Relaxed structures: In0.5625Al0.1875Ga0.25As/GaAs0.5Sb0.5 on InP(001)

Each layer is strained to the substrate's lattice, and an alloy is one quasirandom cell.

A superlattice of the two layers (Al4As38Ga29In15Sb10), relaxed in r2SCAN:
96
Lattice="8.3226 0 0 0 8.3226 0 0 0 35.3352" pbc="T T T"
In 8.309 4.135 0.646
In 8.281 0.028 0.688
Ga 4.176 4.058 0.671
In 4.202 0.096 0.763
As 2.181 4.132 2.099
As 2.061 0.008 2.239
As 6.142 4.036 2.164
As 6.264 0.116 2.35
Al 6.219 2.13 3.737
In 2.129 6.19 3.726
In 6.203 6.186 3.685
In 2.1 2.116 3.768
As 8.204 2.198 5.18
As 8.304 6.133 5.222
As 4.279 2.082 5.266
As 4.19 6.242 5.341
Al 4.212 0.013 6.665
In 8.255 0.011 6.661
Ga 4.21 4.15 6.655
Ga 8.265 4.158 6.654
As 2.078 4.151 7.913
As 2.183 0.007 8.018
As 6.234 4.159 8.114
As 6.12 8.32 8.224
In 2.119 2.119 9.536
Al 6.207 2.112 9.542
In 2.116 6.2 9.536
Ga 6.203 6.202 9.548
As 8.224 2.087 10.918
As 8.217 6.237 10.948
As 4.264 2.199 11.046
As 4.267 6.129 11.068
In 4.206 0.013 12.505
In 8.268 0.018 12.502
In 8.265 4.146 12.52
Ga 4.223 4.151 12.544
As 2.176 4.167 13.918
As 2.077 8.314 14.004
As 6.236 0.102 14.136
As 6.149 4.07 14.091
In 2.114 2.104 15.535
Al 6.213 2.083 15.56
In 2.099 6.215 15.556
In 6.23 6.247 15.57
As 8.227 2.087 16.985
As 4.262 2.073 17.069
As 8.321 6.241 17.126
As 4.169 6.253 17.16
Ga 8.306 0.048 18.428
Ga 4.259 4.145 18.45
Ga 8.235 4.118 18.4
Ga 4.179 0.019 18.493
As 2.058 0.042 19.829
As 6.266 0.017 19.85
Sb 2.066 4.134 19.89
As 6.267 4.144 19.87
Ga 6.317 6.25 21.194
Ga 6.256 2.07 21.263
Ga 1.987 6.368 21.271
Ga 2.075 1.968 21.364
As 4.196 2.032 22.684
As 8.295 2.046 22.688
Sb 4.179 6.274 22.722
As 8.288 6.283 22.673
Ga 8.319 4.164 24
Ga 8.233 0.006 24.107
Ga 4.161 4.033 24.108
Ga 4.273 0.113 24.219
Sb 2.056 0.037 25.643
As 6.288 0.046 25.622
Sb 2.043 4.118 25.635
Sb 6.276 4.132 25.631
Ga 6.248 6.365 27.035
Ga 6.35 1.972 27.156
Ga 2.083 6.24 27.153
Ga 1.958 2.075 27.274
Sb 4.19 2.047 28.675
As 8.277 2.028 28.693
Sb 4.205 6.283 28.666
Sb 8.286 6.273 28.668
Ga 8.208 4.052 30.082
Ga 8.319 0.087 30.227
Ga 4.293 4.165 30.185
Ga 4.16 0.004 30.304
As 6.257 0.029 31.639
Sb 2.056 4.149 31.563
As 6.286 4.131 31.611
As 2.063 0.032 31.652
Ga 6.234 2.086 33.048
Ga 6.336 6.237 32.954
Ga 1.979 6.319 33.043
Ga 2.099 2.027 33.107
As 8.313 2.063 34.395
As 8.288 6.261 34.437
As 4.179 2.139 34.471
Sb 4.189 6.182 34.473
